Relaxed structures from a DFT study of Ti(CH3)2Cp2 adsorbed on Si-terminated C54-TiSi2(111)

They can include metastable forms and reference structures, such as a clean host or a free molecule. Learned potentials proposed many of the starting structures, and made any amorphous part.

A slab (C12H16Si64Ti33), relaxed in rev-vdW-DF2 with the first 40 atoms held:
125
Lattice="13.9682 0 0 -5.9337 13.0041 0 0 0 27.5" pbc="T T F"
Si 10.981 0.555 6
Si 1.509 2.181 6
Si 6.006 3.806 6
Si 10.502 5.432 6
Si 1.03 7.057 6
Si 5.526 8.683 6
Si -3.946 10.308 6
Si 0.551 11.934 6
Si 8.08 1.548 6.934
Si -1.392 3.174 6.934
Si 3.104 4.799 6.934
Si 7.601 6.425 6.934
Si -1.871 8.05 6.934
Si 2.625 9.676 6.934
Si 7.122 11.301 6.934
Si -2.35 12.927 6.934
Ti 13.449 0.798 7.256
Ti 3.977 2.423 7.256
Ti 8.473 4.049 7.256
Ti -0.999 5.674 7.256
Ti 3.498 7.3 7.256
Ti 7.994 8.925 7.256
Ti -1.478 10.551 7.256
Ti 3.019 12.176 7.256
Ti 6.051 0.165 8.19
Ti 10.548 1.791 8.19
Ti 1.076 3.416 8.19
Ti 5.572 5.042 8.19
Ti 10.068 6.667 8.19
Ti 0.597 8.293 8.19
Ti 5.093 9.918 8.19
Ti -4.379 11.544 8.19
Si 1.948 1.04 8.512
Si 6.445 2.666 8.512
Si 10.941 4.291 8.512
Si 1.469 5.917 8.512
Si 5.965 7.542 8.512
Si -3.506 9.168 8.512
Si 0.99 10.793 8.512
Si 5.486 12.419 8.512
Si 8.505 0.454 9.457
Si 13.001 2.091 9.458
Si 3.533 3.704 9.457
Si 8.027 5.332 9.454
Si -1.443 6.957 9.454
Si 3.052 8.578 9.456
Si 7.545 10.213 9.455
Si -1.925 11.834 9.453
Si 4.336 1.292 9.733
Si 8.833 2.924 9.736
Si -0.637 4.549 9.741
Si 3.855 6.171 9.737
Si 8.353 7.797 9.735
Si -1.119 9.421 9.736
Si 3.372 11.044 9.732
Si 7.868 12.688 9.739
Si 10.914 0.671 10.512
Si 1.437 2.292 10.525
Si 5.944 3.919 10.542
Si 10.437 5.539 10.544
Si 0.961 7.166 10.543
Si 5.456 8.793 10.544
Si -3.998 10.42 10.545
Si 0.476 12.04 10.546
Ti 6.808 1.527 11.128
Ti 11.312 3.148 11.146
Ti 1.841 4.778 11.137
Ti 6.339 6.407 11.133
Ti -3.132 8.025 11.129
Ti 1.361 9.654 11.131
Ti 5.852 11.286 11.135
Ti -3.609 12.914 11.136
Ti 3.92 2.565 11.89
Ti 8.388 4.193 11.897
Ti -1.089 5.819 11.899
Ti 3.411 7.437 11.902
Ti 7.91 9.051 11.898
Ti -1.569 10.689 11.899
Ti 2.918 12.308 11.898
Ti 13.375 0.928 11.97
Si 8.257 11.57 12.184
Si 4.693 0.221 12.272
Si 9.162 1.856 12.271
Si -0.288 3.487 12.281
Si 4.218 5.102 12.263
Si 8.71 6.721 12.271
Si -0.762 8.352 12.269
Si 3.737 9.973 12.263
Si 11.023 0.46 12.849
Si 1.624 2.161 12.869
Si 6.1 3.715 12.905
Si 10.589 5.333 12.906
Si 1.117 6.961 12.903
Si 5.616 8.58 12.905
Si -3.855 10.165 12.906
Si 0.63 11.826 12.909
H 13.774 0.084 14.35
H 6.233 11.231 14.745
H -3.613 12.767 14.812
C 13.497 0.641 15.275
H 12.412 0.822 15.302
H 0.068 1.598 15.307
H 8.153 9.576 15.626
C 6.466 11.027 15.788
C -3.68 12.632 15.891
H -3.597 10.412 16.106
C 7.49 10.167 16.253
C -3.687 11.392 16.569
H 2.072 1.722 16.65
C 2.133 0.657 16.858
C 5.82 11.59 16.913
H 5.022 12.327 16.886
Ti 8.126 12.354 16.95
C 7.464 10.189 17.676
C -3.815 11.655 17.962
C 2.06 0.056 18.136
C 6.431 11.07 18.08
H 12.226 0.947 18.212
H -0.143 1.752 18.236
H 8.112 9.618 18.335
C 13.302 0.794 18.378
H -3.834 10.913 18.756
H 1.96 0.578 19.082
H 6.168 11.321 19.103
H 13.441 0.485 19.427

A slab (C12H16Si64Ti33), relaxed in rev-vdW-DF2 with the first 40 atoms held:
125
Lattice="13.9682 0 0 -5.9337 13.0041 0 0 0 27.5" pbc="T T F"
Si 10.981 0.555 6
Si 1.509 2.181 6
Si 6.006 3.806 6
Si 10.502 5.432 6
Si 1.03 7.057 6
Si 5.526 8.683 6
Si -3.946 10.308 6
Si 0.551 11.934 6
Si 8.08 1.548 6.934
Si -1.392 3.174 6.934
Si 3.104 4.799 6.934
Si 7.601 6.425 6.934
Si -1.871 8.05 6.934
Si 2.625 9.676 6.934
Si 7.122 11.301 6.934
Si -2.35 12.927 6.934
Ti 13.449 0.798 7.256
Ti 3.977 2.423 7.256
Ti 8.473 4.049 7.256
Ti -0.999 5.674 7.256
Ti 3.498 7.3 7.256
Ti 7.994 8.925 7.256
Ti -1.478 10.551 7.256
Ti 3.019 12.176 7.256
Ti 6.051 0.165 8.19
Ti 10.548 1.791 8.19
Ti 1.076 3.416 8.19
Ti 5.572 5.042 8.19
Ti 10.068 6.667 8.19
Ti 0.597 8.293 8.19
Ti 5.093 9.918 8.19
Ti -4.379 11.544 8.19
Si 1.948 1.04 8.512
Si 6.445 2.666 8.512
Si 10.941 4.291 8.512
Si 1.469 5.917 8.512
Si 5.965 7.542 8.512
Si -3.506 9.168 8.512
Si 0.99 10.793 8.512
Si 5.486 12.419 8.512
Si 8.507 0.451 9.456
Si 13.001 2.084 9.456
Si 3.528 3.705 9.454
Si 8.026 5.331 9.455
Si -1.444 6.968 9.455
Si 3.054 8.58 9.457
Si 7.548 10.209 9.455
Si -1.923 11.834 9.455
Si 4.336 1.294 9.736
Si 8.828 2.916 9.731
Si -0.643 4.557 9.737
Si 3.856 6.17 9.734
Si 8.354 7.8 9.736
Si -1.117 9.426 9.739
Si 3.377 11.048 9.736
Si 7.875 12.674 9.737
Si 10.912 0.666 10.545
Si 1.455 2.291 10.549
Si 5.933 3.913 10.547
Si 10.438 5.55 10.508
Si 0.96 7.172 10.529
Si 5.465 8.796 10.543
Si -4.01 10.416 10.546
Si 0.484 12.043 10.544
Ti 6.817 1.527 11.13
Ti 11.307 3.157 11.133
Ti 1.845 4.786 11.141
Ti 6.33 6.404 11.127
Ti -3.133 8.026 11.141
Ti 1.364 9.656 11.134
Ti 5.861 11.283 11.135
Ti -3.61 12.904 11.135
Ti 13.365 0.926 11.902
Ti 3.888 2.56 11.9
Ti 8.372 4.18 11.893
Ti 3.435 7.439 11.895
Ti 7.911 9.068 11.9
Ti -1.565 10.691 11.901
Ti 2.933 12.314 11.902
Ti -1.074 5.807 11.953
Si -0.261 3.449 12.198
Si 4.696 0.221 12.267
Si 9.19 1.846 12.264
Si 4.218 5.096 12.268
Si 8.685 6.731 12.269
Si -0.753 8.358 12.274
Si 3.739 9.977 12.263
Si 8.235 11.597 12.27
Si 10.542 5.319 12.837
Si 11.07 0.457 12.907
Si 1.599 2.06 12.916
Si 6.088 3.696 12.91
Si 1.141 6.995 12.879
Si 5.621 8.589 12.906
Si -3.855 10.209 12.91
Si 0.64 11.833 12.904
H -1.326 5.53 14.374
H 11.853 3.151 14.685
H -2.638 7.564 14.872
H 0.024 4.705 15.249
C -0.702 5.529 15.3
H -0.182 6.495 15.386
C 11.58 3.212 15.737
H 9.439 3.842 15.654
H 9.155 6.256 15.765
C -2.876 7.357 15.914
C 10.316 3.592 16.247
C 9.957 6.652 16.382
H -0.481 2.676 16.767
C 12.435 2.945 16.832
Ti -2.131 5.292 16.945
C -2.091 7.719 17.034
H -1.131 8.229 17
C 10.391 3.551 17.668
C 10.04 6.588 17.802
C 11.7 3.145 18.025
C -2.743 7.253 18.201
H 0.172 4.605 18.252
H -0.042 6.382 18.34
H 9.579 3.764 18.358
C -0.554 5.412 18.428
H 9.308 6.135 18.465
H 12.08 3.028 19.036
H -2.386 7.367 19.22
H -0.919 5.317 19.465

A slab (C12H16Si64Ti33), relaxed in rev-vdW-DF2 with the first 40 atoms held:
125
Lattice="13.9682 0 0 -5.9337 13.0041 0 0 0 27.5" pbc="T T F"
Si 10.981 0.555 6
Si 1.509 2.181 6
Si 6.006 3.806 6
Si 10.502 5.432 6
Si 1.03 7.057 6
Si 5.526 8.683 6
Si -3.946 10.308 6
Si 0.551 11.934 6
Si 8.08 1.548 6.934
Si -1.392 3.174 6.934
Si 3.104 4.799 6.934
Si 7.601 6.425 6.934
Si -1.871 8.05 6.934
Si 2.625 9.676 6.934
Si 7.122 11.301 6.934
Si -2.35 12.927 6.934
Ti 13.449 0.798 7.256
Ti 3.977 2.423 7.256
Ti 8.473 4.049 7.256
Ti -0.999 5.674 7.256
Ti 3.498 7.3 7.256
Ti 7.994 8.925 7.256
Ti -1.478 10.551 7.256
Ti 3.019 12.176 7.256
Ti 6.051 0.165 8.19
Ti 10.548 1.791 8.19
Ti 1.076 3.416 8.19
Ti 5.572 5.042 8.19
Ti 10.068 6.667 8.19
Ti 0.597 8.293 8.19
Ti 5.093 9.918 8.19
Ti -4.379 11.544 8.19
Si 1.948 1.04 8.512
Si 6.445 2.666 8.512
Si 10.941 4.291 8.512
Si 1.469 5.917 8.512
Si 5.965 7.542 8.512
Si -3.506 9.168 8.512
Si 0.99 10.793 8.512
Si 5.486 12.419 8.512
Si 8.506 0.454 9.457
Si 13.004 2.079 9.456
Si 3.532 3.706 9.456
Si 8.029 5.33 9.455
Si -1.443 6.956 9.457
Si 3.052 8.583 9.455
Si 7.549 10.206 9.456
Si -1.923 11.833 9.456
Si 4.336 1.296 9.74
Si 8.833 2.92 9.735
Si -0.639 4.545 9.738
Si 3.857 6.171 9.732
Si 8.353 7.796 9.737
Si -1.119 9.422 9.736
Si 3.378 11.047 9.736
Si 7.874 12.672 9.735
Si 10.915 0.665 10.543
Si 1.447 2.292 10.537
Si 5.939 3.919 10.53
Si 10.439 5.543 10.544
Si 0.965 7.167 10.546
Si 5.46 8.791 10.544
Si -4.011 10.418 10.542
Si 0.487 12.046 10.546
Ti 6.817 1.531 11.14
Ti 11.314 3.152 11.133
Ti 1.843 4.779 11.132
Ti 6.339 6.403 11.133
Ti -3.132 8.03 11.135
Ti 1.364 9.655 11.133
Ti 5.859 11.28 11.134
Ti -3.613 12.905 11.135
Ti 13.361 0.934 11.899
Ti 3.898 2.563 11.909
Ti 8.394 4.187 11.897
Ti -1.08 5.812 11.903
Ti 3.413 7.439 11.893
Ti 7.91 9.062 11.902
Ti -1.561 10.688 11.901
Ti 2.934 12.314 11.901
Si 4.695 0.219 12.263
Si 9.192 1.848 12.266
Si -0.28 3.473 12.269
Si 4.223 5.096 12.262
Si 8.713 6.723 12.267
Si -0.756 8.348 12.264
Si 3.736 9.974 12.266
Si 8.233 11.599 12.264
Si 11.067 0.453 12.903
Si 1.59 2.066 12.889
Si 6.1 3.717 12.893
Si 10.591 5.33 12.904
Si 1.123 6.953 12.908
Si 5.615 8.58 12.904
Si -3.857 10.209 12.902
Si 0.64 11.832 12.907
H 2.309 4.385 15.169
H 4.08 6.425 15.291
C 3.363 4.3 15.421
C 4.296 5.377 15.482
C 4.057 3.103 15.714
H 3.625 2.107 15.77
C 5.566 4.834 15.798
C 5.417 3.432 15.947
H 6.488 5.396 15.92
H 6.199 2.737 16.242
H 2.458 7.03 16.94
H 1.055 4.735 17.194
Ti 4.076 4.516 17.694
C 2.522 6.331 17.769
C 1.785 5.121 17.9
H 3.253 1.92 18.329
H 5.028 2.022 18.26
H 6.737 4.444 18.299
H 6.252 6.158 18.323
C 4.12 2.548 18.589
C 5.938 5.139 18.602
C 3.346 6.465 18.911
C 2.147 4.522 19.131
H 4.05 7.27 19.1
H 1.764 3.584 19.52
H 4.146 2.653 19.685
H 5.836 5.106 19.697
C 3.115 5.347 19.749
H 3.627 5.135 20.683

A slab (C12H16Si64Ti33), relaxed in rev-vdW-DF2 with the first 40 atoms held:
125
Lattice="13.9682 0 0 -5.9337 13.0041 0 0 0 27.5" pbc="T T F"
Si 10.981 0.555 6
Si 1.509 2.181 6
Si 6.006 3.806 6
Si 10.502 5.432 6
Si 1.03 7.057 6
Si 5.526 8.683 6
Si -3.946 10.308 6
Si 0.551 11.934 6
Si 8.08 1.548 6.934
Si -1.392 3.174 6.934
Si 3.104 4.799 6.934
Si 7.601 6.425 6.934
Si -1.871 8.05 6.934
Si 2.625 9.676 6.934
Si 7.122 11.301 6.934
Si -2.35 12.927 6.934
Ti 13.449 0.798 7.256
Ti 3.977 2.423 7.256
Ti 8.473 4.049 7.256
Ti -0.999 5.674 7.256
Ti 3.498 7.3 7.256
Ti 7.994 8.925 7.256
Ti -1.478 10.551 7.256
Ti 3.019 12.176 7.256
Ti 6.051 0.165 8.19
Ti 10.548 1.791 8.19
Ti 1.076 3.416 8.19
Ti 5.572 5.042 8.19
Ti 10.068 6.667 8.19
Ti 0.597 8.293 8.19
Ti 5.093 9.918 8.19
Ti -4.379 11.544 8.19
Si 1.948 1.04 8.512
Si 6.445 2.666 8.512
Si 10.941 4.291 8.512
Si 1.469 5.917 8.512
Si 5.965 7.542 8.512
Si -3.506 9.168 8.512
Si 0.99 10.793 8.512
Si 5.486 12.419 8.512
Si 8.507 0.455 9.455
Si 13.003 2.078 9.456
Si 3.532 3.705 9.456
Si 8.027 5.333 9.454
Si -1.444 6.955 9.456
Si 3.052 8.582 9.456
Si 7.547 10.208 9.457
Si -1.923 11.832 9.456
Si 4.335 1.294 9.737
Si 8.832 2.921 9.731
Si -0.64 4.545 9.736
Si 3.856 6.171 9.736
Si 8.353 7.797 9.736
Si -1.119 9.421 9.735
Si 3.378 11.048 9.739
Si 7.875 12.673 9.736
Si 10.913 0.667 10.532
Si 1.445 2.291 10.544
Si 5.939 3.916 10.546
Si 10.434 5.54 10.543
Si 0.964 7.166 10.542
Si 5.461 8.795 10.545
Si -4.012 10.417 10.543
Si 0.487 12.045 10.538
Ti 6.817 1.528 11.129
Ti 11.313 3.152 11.133
Ti 1.842 4.778 11.135
Ti 6.338 6.404 11.133
Ti -3.134 8.028 11.134
Ti 1.361 9.653 11.136
Ti 5.858 11.284 11.141
Ti -3.613 12.905 11.133
Ti 13.366 0.935 11.898
Ti 3.894 2.56 11.903
Ti 8.387 4.189 11.892
Ti -1.084 5.81 11.902
Ti 3.414 7.437 11.901
Ti 7.908 9.063 11.901
Ti -1.566 10.686 11.899
Ti 2.938 12.316 11.906
Si 4.695 0.222 12.27
Si 9.195 1.845 12.261
Si -0.281 3.471 12.267
Si 4.217 5.096 12.264
Si 8.709 6.724 12.267
Si -0.761 8.347 12.264
Si 3.736 9.973 12.264
Si 8.233 11.601 12.267
Si 11.071 0.47 12.897
Si 1.597 2.078 12.904
Si 6.096 3.703 12.907
Si 10.589 5.33 12.903
Si 1.118 6.957 12.902
Si 5.614 8.582 12.907
Si -3.86 10.206 12.903
Si 0.632 11.816 12.89
H 7.242 1.166 15.148
H 8.938 3.265 15.297
C 8.293 1.118 15.418
C 9.189 2.225 15.49
C 3.089 12.95 15.727
C 10.47 1.728 15.83
H 2.691 11.94 15.775
C 10.367 0.322 15.979
H 11.371 2.32 15.967
H 5.234 12.659 16.29
H 7.35 3.884 16.977
H 5.949 1.577 17.11
Ti 8.96 1.358 17.703
C 7.391 3.157 17.784
C 6.656 1.941 17.851
H 2.254 11.742 18.302
H 4.028 11.889 18.275
H 11.604 1.341 18.358
H 11.088 3.046 18.375
C 10.788 2.021 18.648
C 3.099 12.389 18.587
C 8.174 3.258 18.958
C 6.981 1.302 19.072
H 8.864 4.061 19.2
H 6.592 0.349 19.418
H 10.667 1.986 19.741
H 3.097 12.485 19.684
C 7.922 2.111 19.75
H 8.405 1.871 20.693
